Relaxed structures from a DFT study of these cases:
- the N-O pair (interstitial N and interstitial O) in Rh (Fm-3m); 108-site supercell
- interstitial N in Rh (Fm-3m); 108-site supercell
- interstitial O in Rh (Fm-3m); 108-site supercell

They can include metastable forms, forms that only their symmetry keeps from distorting, and reference structures, such as a clean host or a free molecule. Many lattices were held, and may come from another functional. Learned potentials proposed many of the starting structures, and made any amorphous part.

A supercell with N in place of Rh (1 N and 107 Rh atoms), relaxed in r2SCAN:
108
Lattice="0 -11.4155 0 -11.4155 0 0 0 0 -11.4155" pbc="T T T"
Rh 0 -11.4 -11.4
Rh -9.528 -9.513 -11.4
Rh -5.708 -9.513 -11.414
Rh -1.887 -9.513 -11.4
Rh 0 -7.626 -11.4
Rh 0 -3.805 -11.414
Rh -9.528 -11.4 -9.513
Rh -5.708 -11.414 -9.513
Rh -1.887 -11.4 -9.513
Rh -7.624 -9.513 -9.513
Rh -3.792 -9.513 -9.513
N 0 -9.513 -9.513
Rh -9.528 -7.626 -9.513
Rh -5.708 -7.612 -9.513
Rh -1.887 -7.626 -9.513
Rh -7.616 -5.713 -9.513
Rh -3.8 -5.713 -9.513
Rh 0 -5.721 -9.513
Rh -9.515 -3.805 -9.513
Rh -5.708 -3.805 -9.513
Rh -1.901 -3.805 -9.513
Rh -7.616 -1.897 -9.513
Rh -3.8 -1.897 -9.513
Rh 0 -1.889 -9.513
Rh 0 -11.4 -7.626
Rh -9.528 -9.513 -7.626
Rh -5.708 -9.513 -7.612
Rh -1.887 -9.513 -7.626
Rh -7.614 -7.611 -7.611
Rh -3.801 -7.611 -7.611
Rh 0 -7.626 -7.626
Rh -9.513 -5.712 -7.611
Rh -5.708 -5.708 -7.609
Rh -1.902 -5.712 -7.611
Rh -7.611 -3.805 -7.609
Rh -3.805 -3.805 -7.609
Rh 0 -3.805 -7.612
Rh -9.513 -1.899 -7.611
Rh -5.708 -1.902 -7.609
Rh -1.902 -1.899 -7.611
Rh -7.614 0 -7.611
Rh -3.801 0 -7.611
Rh -7.616 -9.513 -5.713
Rh -3.8 -9.513 -5.713
Rh 0 -9.513 -5.721
Rh -9.513 -7.611 -5.712
Rh -5.708 -7.609 -5.708
Rh -1.902 -7.611 -5.712
Rh -7.61 -5.707 -5.707
Rh -3.806 -5.707 -5.707
Rh 0 -5.713 -5.713
Rh -9.512 -3.805 -5.708
Rh -5.708 -3.805 -5.707
Rh -1.904 -3.805 -5.708
Rh -7.61 -1.903 -5.707
Rh -3.806 -1.903 -5.707
Rh 0 -1.897 -5.713
Rh -9.513 0 -5.712
Rh -5.708 -0.001 -5.708
Rh -1.902 0 -5.712
Rh 0 -11.414 -3.805
Rh -9.515 -9.513 -3.805
Rh -5.708 -9.513 -3.805
Rh -1.901 -9.513 -3.805
Rh -7.611 -7.609 -3.805
Rh -3.805 -7.609 -3.805
Rh 0 -7.612 -3.805
Rh -9.512 -5.708 -3.805
Rh -5.708 -5.707 -3.805
Rh -1.904 -5.708 -3.805
Rh -7.61 -3.805 -3.805
Rh -3.806 -3.805 -3.805
Rh 0 -3.805 -3.805
Rh -9.512 -1.902 -3.805
Rh -5.708 -1.903 -3.805
Rh -1.904 -1.902 -3.805
Rh -7.611 -0.001 -3.805
Rh -3.805 -0.001 -3.805
Rh -7.616 -9.513 -1.897
Rh -3.8 -9.513 -1.897
Rh 0 -9.513 -1.889
Rh -9.513 -7.611 -1.899
Rh -5.708 -7.609 -1.902
Rh -1.902 -7.611 -1.899
Rh -7.61 -5.707 -1.903
Rh -3.806 -5.707 -1.903
Rh 0 -5.713 -1.897
Rh -9.512 -3.805 -1.902
Rh -5.708 -3.805 -1.903
Rh -1.904 -3.805 -1.902
Rh -7.61 -1.903 -1.903
Rh -3.806 -1.903 -1.903
Rh 0 -1.897 -1.897
Rh -9.513 0 -1.899
Rh -5.708 -0.001 -1.902
Rh -1.902 0 -1.899
Rh -7.614 -7.611 0
Rh -3.801 -7.611 0
Rh -9.513 -5.712 0
Rh -5.708 -5.708 -0.001
Rh -1.902 -5.712 0
Rh -7.611 -3.805 -0.001
Rh -3.805 -3.805 -0.001
Rh -9.513 -1.899 0
Rh -5.708 -1.902 -0.001
Rh -1.902 -1.899 0
Rh -7.614 0 0
Rh -3.801 0 0

A supercell with N in place of Rh (1 N and 107 Rh atoms), relaxed in r2SCAN:
108
Lattice="0 -11.4155 0 -11.4155 0 0 0 0 -11.4155" pbc="T T T"
Rh -9.531 -9.506 -11.398
Rh -11.409 -7.628 -11.398
Rh -1.907 -1.901 -11.41
Rh -3.803 -0.005 -11.41
Rh -9.503 -11.404 -9.536
Rh -5.708 -11.414 -9.513
Rh -1.894 -11.407 -9.549
Rh -7.624 -9.51 -9.516
Rh -3.817 -9.493 -9.533
Rh -9.531 -7.628 -9.52
Rh -5.709 -7.608 -9.512
Rh -1.891 -7.6 -9.536
Rh -11.412 -5.722 -9.516
Rh -7.613 -5.71 -9.511
Rh -3.807 -5.708 -9.511
Rh -9.511 -3.807 -9.512
Rh -5.724 -3.821 -9.511
Rh -1.901 -3.805 -9.513
Rh -11.396 -1.915 -9.533
Rh -7.61 -1.904 -9.511
Rh -3.819 -1.916 -9.513
N -0.604 -10.117 -8.909
Rh -11.379 -11.407 -7.619
Rh -9.503 -9.49 -7.622
Rh -5.708 -9.512 -7.612
Rh -1.894 -9.477 -7.619
Rh -11.393 -7.6 -7.622
Rh -7.613 -7.61 -7.61
Rh -3.803 -7.616 -7.606
Rh -9.512 -5.711 -7.61
Rh -5.707 -5.709 -7.606
Rh -1.904 -5.714 -7.609
Rh -7.612 -3.804 -7.606
Rh -3.805 -3.802 -7.612
Rh 0 -3.805 -7.612
Rh -9.519 -1.901 -7.606
Rh -5.705 -1.902 -7.612
Rh -1.911 -1.918 -7.602
Rh -7.617 -0.002 -7.609
Rh -3.821 -0.008 -7.602
Rh -5.705 -11.414 -5.708
Rh -11.396 -9.493 -5.696
Rh -7.61 -9.514 -5.706
Rh -3.819 -9.513 -5.694
Rh -9.508 -7.605 -5.703
Rh -5.708 -7.61 -5.705
Rh -1.907 -7.616 -5.71
Rh -7.61 -5.707 -5.709
Rh -3.804 -5.707 -5.709
Rh -0.002 -5.708 -5.706
Rh -9.513 -3.805 -5.705
Rh -5.709 -3.807 -5.706
Rh -1.901 -3.802 -5.708
Rh -7.609 -1.901 -5.709
Rh -3.808 -1.906 -5.705
Rh 0 -1.916 -5.694
Rh -9.519 -0.005 -5.71
Rh -1.911 -0.008 -5.692
Rh -3.805 -11.414 -3.808
Rh 0 -11.414 -3.805
Rh -9.511 -9.514 -3.804
Rh -5.724 -9.515 -3.789
Rh -1.901 -9.512 -3.805
Rh -7.609 -7.606 -3.803
Rh -3.808 -7.61 -3.805
Rh -0.001 -7.608 -3.804
Rh -9.508 -5.706 -3.803
Rh -5.707 -5.707 -3.806
Rh -1.907 -5.709 -3.806
Rh -7.609 -3.804 -3.806
Rh -3.807 -3.807 -3.804
Rh -0.002 -3.821 -3.789
Rh -9.513 -1.905 -3.805
Rh -5.709 -1.904 -3.804
Rh -1.901 -1.902 -3.808
Rh -7.612 -0.005 -3.806
Rh -11.412 -9.51 -1.889
Rh -7.613 -9.515 -1.9
Rh -3.807 -9.514 -1.902
Rh -9.513 -7.61 -1.899
Rh -5.71 -7.606 -1.904
Rh -1.903 -7.61 -1.9
Rh -7.612 -5.71 -1.901
Rh -3.804 -5.707 -1.903
Rh -0.002 -5.71 -1.9
Rh -9.508 -3.807 -1.904
Rh -5.707 -3.804 -1.903
Rh -1.907 -3.804 -1.901
Rh -7.61 -1.901 -1.903
Rh -3.804 -1.901 -1.903
Rh -0.002 -1.904 -1.902
Rh -9.512 0 -1.9
Rh -5.707 -0.005 -1.901
Rh -1.904 -0.002 -1.896
Rh -11.393 -11.404 -0.01
Rh -5.709 -9.514 -0.002
Rh -1.891 -9.49 -0.01
Rh -7.614 -7.61 0
Rh -3.81 -7.605 -0.005
Rh -9.513 -5.711 0
Rh -5.71 -5.706 -0.005
Rh -1.903 -5.711 -0.001
Rh -7.609 -3.807 -0.005
Rh -3.808 -3.805 0
Rh -0.001 -3.807 -0.002
Rh -9.508 -1.907 -0.005
Rh -5.708 -1.905 0
Rh -7.613 0 -0.001

A supercell with interstitial N (1 N and 108 Rh atoms), relaxed in r2SCAN:
109
Lattice="0 -11.4155 0 -11.4155 0 0 0 0 -11.4155" pbc="T T T"
N -10.464 -2.854 -10.464
Rh -9.5 -11.394 -9.5
Rh -5.703 -11.41 -9.512
Rh -1.939 -11.379 -9.508
Rh -7.605 -9.509 -9.512
Rh -3.814 -9.504 -9.511
Rh -0.001 -9.513 -9.512
Rh -9.512 -7.61 -9.512
Rh -5.699 -7.619 -9.511
Rh -1.908 -7.615 -9.512
Rh -7.574 -5.745 -9.508
Rh -3.809 -5.713 -9.512
Rh -0.013 -5.729 -9.5
Rh -5.708 -3.807 -9.512
Rh -1.924 -3.818 -9.5
Rh -7.589 -1.89 -9.5
Rh -3.805 -1.901 -9.512
Rh -9.387 -3.931 -9.387
Rh -0.126 -1.777 -9.387
Rh -7.606 -11.411 -7.606
Rh -3.813 -11.41 -7.605
Rh -0.005 -11.379 -7.574
Rh -9.512 -9.509 -7.605
Rh -5.706 -9.512 -7.607
Rh -1.908 -9.505 -7.605
Rh -7.605 -7.618 -7.605
Rh -3.807 -7.612 -7.607
Rh -0.001 -7.615 -7.605
Rh -9.508 -5.745 -7.574
Rh -5.7 -5.713 -7.605
Rh -1.907 -5.712 -7.606
Rh -7.574 -3.81 -7.574
Rh -3.809 -3.806 -7.605
Rh -0.013 -3.818 -7.589
Rh -9.5 -1.89 -7.589
Rh -5.703 -1.901 -7.605
Rh -1.939 -1.897 -7.574
Rh -9.512 -11.41 -5.703
Rh -5.706 -11.412 -5.706
Rh -1.908 -11.41 -5.7
Rh -7.607 -9.512 -5.706
Rh -3.807 -9.511 -5.706
Rh -0.002 -9.504 -5.699
Rh -9.511 -7.619 -5.699
Rh -5.706 -7.612 -5.706
Rh -1.906 -7.612 -5.706
Rh -7.605 -5.713 -5.7
Rh -3.807 -5.712 -5.706
Rh -0.001 -5.713 -5.703
Rh -9.512 -3.807 -5.708
Rh -5.699 -3.807 -5.699
Rh -1.908 -3.806 -5.703
Rh -7.605 -1.901 -5.703
Rh -3.814 -1.9 -5.699
Rh -0.001 -1.901 -5.708
Rh -7.605 -11.41 -3.813
Rh -3.807 -11.412 -3.807
Rh -0.001 -11.41 -3.809
Rh -9.511 -9.504 -3.814
Rh -5.706 -9.511 -3.807
Rh -1.906 -9.512 -3.807
Rh -7.607 -7.612 -3.807
Rh -3.807 -7.612 -3.807
Rh -0.002 -7.619 -3.814
Rh -9.512 -5.713 -3.809
Rh -5.706 -5.712 -3.807
Rh -1.908 -5.713 -3.813
Rh -7.605 -3.806 -3.809
Rh -3.814 -3.807 -3.814
Rh -0.001 -3.807 -3.805
Rh -9.512 -1.901 -3.805
Rh -5.699 -1.9 -3.814
Rh -1.908 -1.901 -3.809
Rh -9.508 -11.379 -1.939
Rh -5.7 -11.41 -1.908
Rh -1.907 -11.411 -1.907
Rh -7.605 -9.505 -1.908
Rh -3.807 -9.512 -1.906
Rh -0.001 -9.509 -1.908
Rh -9.512 -7.615 -1.908
Rh -5.706 -7.612 -1.906
Rh -1.908 -7.618 -1.908
Rh -7.606 -5.712 -1.907
Rh -3.813 -5.713 -1.908
Rh -0.005 -5.745 -1.939
Rh -9.5 -3.818 -1.924
Rh -5.703 -3.806 -1.908
Rh -1.939 -3.81 -1.939
Rh -7.574 -1.897 -1.939
Rh -3.809 -1.901 -1.908
Rh -0.013 -1.89 -1.924
Rh -0.126 -3.931 -0.126
Rh -9.387 -1.777 -0.126
Rh -7.574 -11.379 -0.005
Rh -3.809 -11.41 -0.001
Rh -0.013 -11.394 -0.013
Rh -9.512 -9.513 -0.001
Rh -5.699 -9.504 -0.002
Rh -1.908 -9.509 -0.001
Rh -7.605 -7.615 -0.001
Rh -3.814 -7.619 -0.002
Rh -0.001 -7.61 -0.001
Rh -9.5 -5.729 -0.013
Rh -5.703 -5.713 -0.001
Rh -1.939 -5.745 -0.005
Rh -7.589 -3.818 -0.013
Rh -3.805 -3.807 -0.001
Rh -5.708 -1.901 -0.001
Rh -1.924 -1.89 -0.013

A supercell with interstitial N and interstitial O (1 N, 1 O and 108 Rh atoms), relaxed in r2SCAN:
110
Lattice="0 -11.4155 0 -11.4155 0 0 0 0 -11.4155" pbc="T T T"
Rh -9.488 -9.537 -11.391
Rh -5.706 -9.517 -11.412
Rh -7.606 -7.609 -11.41
Rh -9.469 -5.655 -11.373
Rh -1.919 -5.672 -11.379
Rh -11.413 -3.765 -11.356
Rh -7.601 -3.8 -11.406
Rh -3.818 -3.798 -11.408
Rh -9.497 -1.898 -11.408
Rh -5.727 -1.921 -11.41
Rh -1.916 -1.896 -11.406
Rh -3.879 -0.07 -11.407
Rh -11.412 -0.02 -11.405
Rh -7.6 -0.007 -11.412
Rh -2.119 -9.729 -11.199
Rh -11.29 -7.482 -11.2
Rh -11.412 -9.524 -9.493
Rh -7.6 -9.516 -9.506
Rh -9.457 -7.603 -9.461
Rh -5.707 -7.609 -9.519
Rh -1.915 -7.607 -9.497
Rh -11.409 -5.657 -9.459
Rh -7.591 -5.704 -9.502
Rh -3.812 -5.707 -9.509
Rh -9.504 -3.786 -9.498
Rh -5.711 -3.808 -9.508
Rh -1.911 -3.792 -9.499
Rh -11.414 -1.892 -9.501
Rh -7.607 -1.906 -9.504
Rh -3.823 -1.92 -9.497
Rh -9.507 -0.004 -9.509
Rh -5.725 -0.013 -9.5
Rh -3.879 -9.521 -9.443
Rh -1.917 -0.072 -9.441
Rh -9.497 -9.52 -7.615
Rh -5.727 -9.518 -7.592
Rh -1.916 -9.522 -7.617
Rh -7.586 -7.609 -7.605
Rh -3.823 -7.611 -7.61
Rh -0.001 -7.613 -7.609
Rh -9.497 -5.698 -7.607
Rh -5.706 -5.707 -7.61
Rh -1.913 -5.698 -7.613
Rh -11.413 -3.788 -7.606
Rh -7.605 -3.801 -7.608
Rh -3.814 -3.805 -7.606
Rh -9.51 -1.902 -7.611
Rh -5.713 -1.91 -7.603
Rh -1.908 -1.919 -7.594
Rh -11.414 -0.012 -7.621
Rh -7.607 -0.009 -7.607
Rh -3.823 -0.016 -7.593
Rh 0 -5.659 -5.751
Rh -11.413 -9.573 -5.748
Rh -7.601 -9.523 -5.713
Rh -3.818 -9.52 -5.715
Rh -9.467 -7.614 -5.747
Rh -5.713 -7.609 -5.702
Rh -1.944 -7.616 -5.744
Rh -7.599 -5.702 -5.714
Rh -3.817 -5.705 -5.72
Rh -9.501 -3.794 -5.719
Rh -5.708 -3.806 -5.706
Rh -1.916 -3.793 -5.72
Rh -11.413 -1.907 -5.725
Rh -7.605 -1.905 -5.712
Rh -3.814 -1.907 -5.708
Rh -9.504 -0.015 -5.727
Rh -5.711 -0.004 -5.705
Rh -1.911 -0.014 -5.721
Rh -11.406 -7.62 -4.075
Rh -9.469 -9.555 -3.858
Rh -1.935 -5.655 -3.858
Rh 0 -3.762 -3.854
Rh -11.409 -0.054 -3.856
Rh -5.708 -9.513 -3.808
Rh -1.919 -9.55 -3.84
Rh -7.605 -7.611 -3.814
Rh -3.829 -7.604 -3.834
Rh -9.484 -5.672 -3.841
Rh -5.713 -5.706 -3.807
Rh -7.599 -3.799 -3.811
Rh -3.817 -3.793 -3.808
Rh -9.497 -1.906 -3.815
Rh -5.706 -1.903 -3.806
Rh -1.913 -1.9 -3.815
Rh -7.591 -0.011 -3.809
Rh -3.812 -0.004 -3.806
N -11.337 -7.244 -2.269
Rh -11.29 -9.729 -2.031
Rh -1.97 -7.494 -2.019
Rh -5.707 -11.409 -1.904
Rh -7.606 -9.519 -1.904
Rh -3.805 -9.509 -1.906
Rh -9.471 -7.626 -1.887
Rh -5.706 -7.612 -1.901
Rh -7.605 -5.699 -1.902
Rh -3.829 -5.679 -1.909
Rh -11.406 -5.438 -1.893
Rh -9.467 -3.766 -1.899
Rh -5.713 -3.811 -1.904
Rh -1.944 -3.769 -1.897
Rh -7.586 -1.907 -1.904
Rh -3.823 -1.903 -1.902
Rh -0.001 -1.904 -1.9
Rh -9.457 -0.052 -1.91
Rh -1.915 -0.016 -1.906
O -0.982 -8.69 -0.823
Rh -3.805 -7.607 -0.003
Rh -5.708 -5.705 0.001

A supercell with interstitial N and interstitial O (1 N, 1 O and 108 Rh atoms), relaxed in r2SCAN:
110
Lattice="0 -11.4155 0 -11.4155 0 0 0 0 -11.4155" pbc="T T T"
Rh -9.47 -9.551 -11.389
Rh -5.708 -9.517 -11.412
Rh -7.605 -7.61 -11.407
Rh -3.824 -7.603 -11.408
Rh -5.712 -5.696 -11.412
Rh -1.941 -5.665 -11.389
Rh -9.436 -5.631 -11.383
Rh 0 -3.8 -11.407
Rh -9.501 -1.907 -11.412
Rh -1.907 -1.902 -11.412
Rh -11.408 -0.018 -11.408
O -0.979 -8.59 -10.424
Rh -7.602 -9.514 -9.504
Rh -3.824 -9.519 -9.503
Rh -9.487 -7.603 -9.494
Rh -5.709 -7.608 -9.516
Rh -11.408 -5.682 -9.494
Rh -7.596 -5.698 -9.502
Rh -3.857 -5.658 -9.499
Rh -9.504 -3.791 -9.502
Rh -5.716 -3.791 -9.505
Rh -1.904 -3.797 -9.504
Rh -11.413 -1.904 -9.516
Rh -7.596 -1.911 -9.505
Rh -3.812 -1.905 -9.509
Rh -9.463 -0.052 -9.499
Rh -5.71 -0.007 -9.509
Rh -1.909 -0.019 -9.503
Rh -11.256 -9.678 -9.349
Rh -2.068 -7.451 -9.349
Rh -9.46 -9.527 -7.568
Rh -5.712 -9.513 -7.606
Rh -1.914 -9.524 -7.603
Rh -11.411 -7.605 -7.604
Rh -7.601 -7.609 -7.604
Rh -3.858 -7.602 -7.567
Rh -9.506 -5.701 -7.609
Rh -5.719 -5.702 -7.603
Rh -1.917 -5.655 -7.568
Rh -11.414 -3.796 -7.604
Rh -7.605 -3.8 -7.606
Rh -3.815 -3.789 -7.604
Rh -9.507 -1.914 -7.603
Rh -5.708 -1.902 -7.606
Rh -1.902 -1.907 -7.606
Rh -11.408 -0.052 -7.567
Rh -7.595 -0.01 -7.604
Rh -3.809 -0.004 -7.61
Rh -7.592 -9.518 -5.706
Rh -3.821 -9.517 -5.714
Rh 0.001 -9.537 -5.726
Rh -9.487 -7.611 -5.72
Rh -5.717 -7.606 -5.693
Rh -1.927 -7.609 -5.726
Rh -7.603 -5.702 -5.714
Rh -3.821 -5.698 -5.704
Rh 0 -5.682 -5.72
Rh -9.507 -3.797 -5.714
Rh -5.711 -3.8 -5.707
Rh -1.908 -3.787 -5.706
Rh -11.411 -1.912 -5.693
Rh -7.606 -1.906 -5.707
Rh -3.812 -1.904 -5.71
Rh -9.503 -0.016 -5.704
Rh -5.709 -0.006 -5.71
Rh -1.907 -0.016 -5.714
Rh -0.001 -7.611 -3.963
Rh -9.479 -9.546 -3.837
Rh -5.716 -9.523 -3.816
Rh -1.938 -9.549 -3.843
Rh -7.597 -7.608 -3.819
Rh -3.82 -7.61 -3.82
Rh -9.48 -5.675 -3.842
Rh -5.71 -5.7 -3.808
Rh -1.935 -5.674 -3.837
Rh -11.413 -3.792 -3.819
Rh -7.603 -3.798 -3.808
Rh -3.816 -3.797 -3.807
Rh -9.505 -1.905 -3.808
Rh -5.711 -1.905 -3.807
Rh -1.912 -1.911 -3.816
Rh -7.602 -0.01 -3.807
Rh -3.819 -0.014 -3.818
Rh 0 -0.015 -3.82
N -11.413 -7.608 -2.023
Rh -0.002 -9.613 -1.913
Rh -7.598 -9.526 -1.906
Rh -3.857 -9.532 -1.947
Rh -9.389 -7.603 -1.936
Rh -5.713 -7.609 -1.907
Rh -2.003 -7.613 -1.913
Rh -7.595 -5.691 -1.904
Rh -3.813 -5.697 -1.903
Rh -11.408 -5.584 -1.936
Rh -9.496 -3.79 -1.904
Rh -5.709 -3.806 -1.907
Rh -1.916 -3.792 -1.906
Rh -11.414 -1.908 -1.907
Rh -7.611 -1.903 -1.907
Rh -3.813 -1.914 -1.909
Rh -1.921 -0.052 -1.947
Rh -9.502 -0.008 -1.903
Rh -5.719 -0.008 -1.909
Rh -2.072 -9.683 -0.136
Rh -11.251 -7.446 -0.033
Rh -7.588 -3.783 -0.001
Rh -3.817 -3.793 0
Rh -5.716 -1.911 -0.003
Rh -3.858 -0.053 -0.005
Rh -7.598 -0.012 0

A supercell with interstitial N and interstitial O (1 N, 1 O and 108 Rh atoms), relaxed in r2SCAN:
110
Lattice="0 -11.4155 0 -11.4155 0 0 0 0 -11.4155" pbc="T T T"
Rh -5.699 -9.512 -11.406
Rh -1.934 -9.541 -11.385
Rh -7.598 -7.598 -11.398
Rh -3.809 -7.605 -11.403
Rh -9.485 -5.677 -11.385
Rh -5.702 -5.699 -11.409
Rh -1.936 -5.674 -11.379
Rh -7.601 -3.796 -11.412
Rh -3.803 -3.807 -11.409
Rh -0.006 -3.801 -11.403
Rh -9.514 -1.912 -11.406
Rh -5.665 -1.945 -11.412
Rh -1.912 -1.908 -11.409
Rh -3.814 -0.009 -11.412
Rh -0.012 -0.013 -11.398
Rh -0.042 -7.568 -11.293
Rh -7.457 -0.154 -11.263
Rh -9.64 -9.386 -11.225
Rh -7.596 -9.507 -9.495
Rh -3.81 -9.514 -9.5
Rh -0.05 -9.513 -9.46
Rh -9.513 -7.561 -9.46
Rh -5.707 -7.609 -9.514
Rh -1.93 -7.604 -9.493
Rh -7.601 -5.701 -9.501
Rh -3.813 -5.705 -9.501
Rh -0.006 -5.68 -9.493
Rh -9.512 -3.8 -9.5
Rh -5.702 -3.812 -9.504
Rh -1.906 -3.798 -9.501
Rh -7.602 -1.944 -9.467
Rh -3.799 -1.908 -9.504
Rh -0.001 -1.903 -9.514
Rh -9.519 -0.014 -9.495
Rh -5.666 -0.008 -9.467
Rh -1.909 -0.01 -9.501
Rh -9.509 -9.516 -7.61
Rh -5.704 -9.51 -7.607
Rh -1.918 -9.516 -7.6
Rh -7.61 -7.604 -7.607
Rh -3.806 -7.607 -7.608
Rh -0.006 -7.604 -7.598
Rh -9.51 -5.692 -7.6
Rh -5.705 -5.708 -7.609
Rh -1.911 -5.7 -7.606
Rh -7.603 -3.811 -7.603
Rh -3.807 -3.803 -7.608
Rh -0.003 -3.805 -7.608
Rh -9.516 -1.907 -7.607
Rh -5.702 -1.909 -7.601
Rh -1.902 -1.906 -7.609
Rh -7.607 -0.003 -7.611
Rh -3.799 -0.007 -7.603
Rh -0.006 0 -7.607
Rh -7.601 -9.514 -5.718
Rh -3.802 -9.512 -5.726
Rh -0.006 -9.524 -5.72
Rh -9.502 -7.605 -5.72
Rh -5.701 -7.604 -5.719
Rh -1.914 -7.607 -5.716
Rh -7.598 -5.696 -5.723
Rh -3.81 -5.703 -5.717
Rh -0.003 -5.696 -5.716
Rh -9.514 -3.808 -5.726
Rh -5.704 -3.802 -5.712
Rh -1.907 -3.8 -5.717
Rh -7.605 -1.909 -5.717
Rh -3.808 -1.907 -5.712
Rh -0.006 -1.91 -5.719
Rh -9.512 -0.009 -5.718
Rh -5.701 -0.005 -5.717
Rh -1.914 -0.012 -5.723
Rh -9.487 -9.539 -3.85
Rh -5.663 -9.513 -3.857
Rh -7.591 -7.567 -3.861
Rh 0 -7.61 -3.905
Rh -9.513 -1.948 -3.857
Rh -0.044 -0.02 -3.861
Rh -1.935 -9.545 -3.84
Rh -3.803 -7.605 -3.823
Rh -9.481 -5.676 -3.84
Rh -5.701 -5.692 -3.816
Rh -1.933 -5.677 -3.837
Rh -7.601 -3.801 -3.813
Rh -3.812 -3.798 -3.811
Rh -0.005 -3.807 -3.823
Rh -5.707 -1.903 -3.805
Rh -1.919 -1.909 -3.816
Rh -7.596 -0.014 -3.822
Rh -3.81 -0.009 -3.813
Rh -7.446 -9.37 -2.064
Rh -9.656 -0.164 -2.064
Rh -0.014 -9.617 -1.911
Rh -3.814 -9.525 -1.903
N -11.411 -7.615 -1.895
Rh -9.408 -7.596 -1.911
Rh -5.662 -7.565 -1.91
Rh -2.005 -7.609 -1.904
Rh -7.597 -5.694 -1.902
Rh -3.803 -5.688 -1.905
Rh -0.001 -5.605 -1.904
Rh -9.501 -3.797 -1.903
Rh -5.701 -3.811 -1.904
Rh -1.923 -3.807 -1.905
Rh -7.604 -1.914 -1.907
Rh -3.799 -1.909 -1.904
Rh -0.045 -1.948 -1.91
Rh -5.697 -0.006 -1.907
Rh -1.917 -0.013 -1.902
O -8.558 -10.468 -0.959

A supercell with interstitial N and interstitial O (1 N, 1 O and 108 Rh atoms), relaxed in r2SCAN:
110
Lattice="0 -11.4155 0 -11.4155 0 0 0 0 -11.4155" pbc="T T T"
Rh -1.954 -9.564 -11.382
Rh -9.473 -9.534 -11.376
Rh -5.708 -9.52 -11.408
Rh -7.597 -7.618 -11.404
Rh -3.848 -7.608 -11.372
Rh -5.718 -5.702 -11.41
Rh -1.924 -5.668 -11.376
Rh -7.574 -3.769 -11.407
Rh -3.818 -3.79 -11.408
Rh -0.008 -3.791 -11.404
Rh -9.507 -1.912 -11.41
Rh -5.703 -1.898 -11.408
Rh -1.91 -1.903 -11.408
Rh -11.414 -0.043 -11.372
Rh -7.595 -0.013 -11.408
Rh -3.817 -0.012 -11.406
Rh -9.376 -5.571 -11.279
Rh -0.15 -7.761 -11.232
Rh -0.004 -9.564 -9.463
Rh -7.601 -9.519 -9.503
Rh -3.824 -9.522 -9.499
Rh -9.501 -7.618 -9.499
Rh -5.715 -7.61 -9.498
Rh -1.954 -7.614 -9.463
Rh -7.574 -5.699 -9.476
Rh -3.818 -5.7 -9.498
Rh -0.008 -5.696 -9.499
Rh -9.504 -3.769 -9.476
Rh -5.702 -3.798 -9.506
Rh -1.908 -3.796 -9.503
Rh -7.603 -1.897 -9.506
Rh -3.81 -1.903 -9.507
Rh 0 -1.909 -9.498
Rh -9.505 -0.013 -9.498
Rh -5.708 -0.005 -9.507
Rh -1.912 -0.018 -9.499
Rh -9.505 -9.52 -7.611
Rh -5.713 -9.519 -7.616
Rh -1.909 -9.519 -7.597
Rh -7.595 -7.61 -7.617
Rh -3.821 -7.611 -7.603
Rh 0.001 -7.609 -7.609
Rh -9.507 -5.702 -7.62
Rh -5.703 -5.701 -7.605
Rh -1.91 -5.7 -7.611
Rh -7.603 -3.798 -7.604
Rh -3.81 -3.799 -7.611
Rh 0 -3.79 -7.617
Rh -9.506 -1.898 -7.605
Rh -5.708 -1.902 -7.61
Rh -1.908 -1.908 -7.616
Rh -7.604 -0.005 -7.611
Rh -3.811 -0.006 -7.613
Rh -0.001 -0.016 -7.603
Rh -9.47 -7.608 -5.75
Rh -11.414 -5.665 -5.75
Rh -11.401 -9.53 -5.731
Rh -7.596 -9.522 -5.726
Rh -3.835 -9.519 -5.737
Rh -5.701 -7.611 -5.724
Rh -1.92 -7.596 -5.731
Rh -7.595 -5.7 -5.72
Rh -3.817 -5.698 -5.72
Rh -9.505 -3.79 -5.72
Rh -5.708 -3.799 -5.713
Rh -1.912 -3.791 -5.726
Rh -7.604 -1.903 -5.713
Rh -3.811 -1.905 -5.714
Rh -0.001 -1.896 -5.724
Rh -9.503 -0.012 -5.72
Rh -5.71 -0.006 -5.714
Rh -1.908 -0.03 -5.737
Rh -11.29 -7.484 -3.951
Rh -9.48 -9.564 -3.856
Rh -2.011 -9.622 -3.914
Rh -7.561 -7.614 -3.856
Rh -1.954 -5.674 -3.856
Rh -0.004 -3.755 -3.856
Rh -5.694 -9.519 -3.812
Rh -3.828 -7.596 -3.823
Rh -9.473 -5.668 -3.826
Rh -5.708 -5.7 -3.813
Rh -7.601 -3.796 -3.811
Rh -3.824 -3.791 -3.814
Rh -9.505 -1.903 -3.813
Rh -5.713 -1.908 -3.811
Rh -1.909 -1.889 -3.812
Rh -11.401 -0.023 -3.823
Rh -7.596 -0.018 -3.814
Rh -3.835 -0.03 -3.811
N -0.925 -8.535 -2.828
Rh -9.329 -7.761 -2.053
Rh -0.15 -5.524 -2.053
Rh -7.561 -9.564 -1.906
Rh -3.828 -9.53 -1.888
Rh -5.707 -7.609 -1.902
Rh -7.597 -5.696 -1.91
Rh -3.848 -5.665 -1.901
Rh -9.501 -3.791 -1.91
Rh -5.715 -3.79 -1.902
Rh -1.954 -3.755 -1.906
Rh -7.595 -1.909 -1.902
Rh -3.821 -1.896 -1.903
Rh 0.001 -1.901 -1.902
Rh -9.47 -0.043 -1.901
Rh -5.701 -0.016 -1.903
Rh -1.92 -0.023 -1.888
Rh -11.29 -9.659 -1.777
Rh -2.049 -7.484 -1.777
O -10.491 -6.686 -0.978
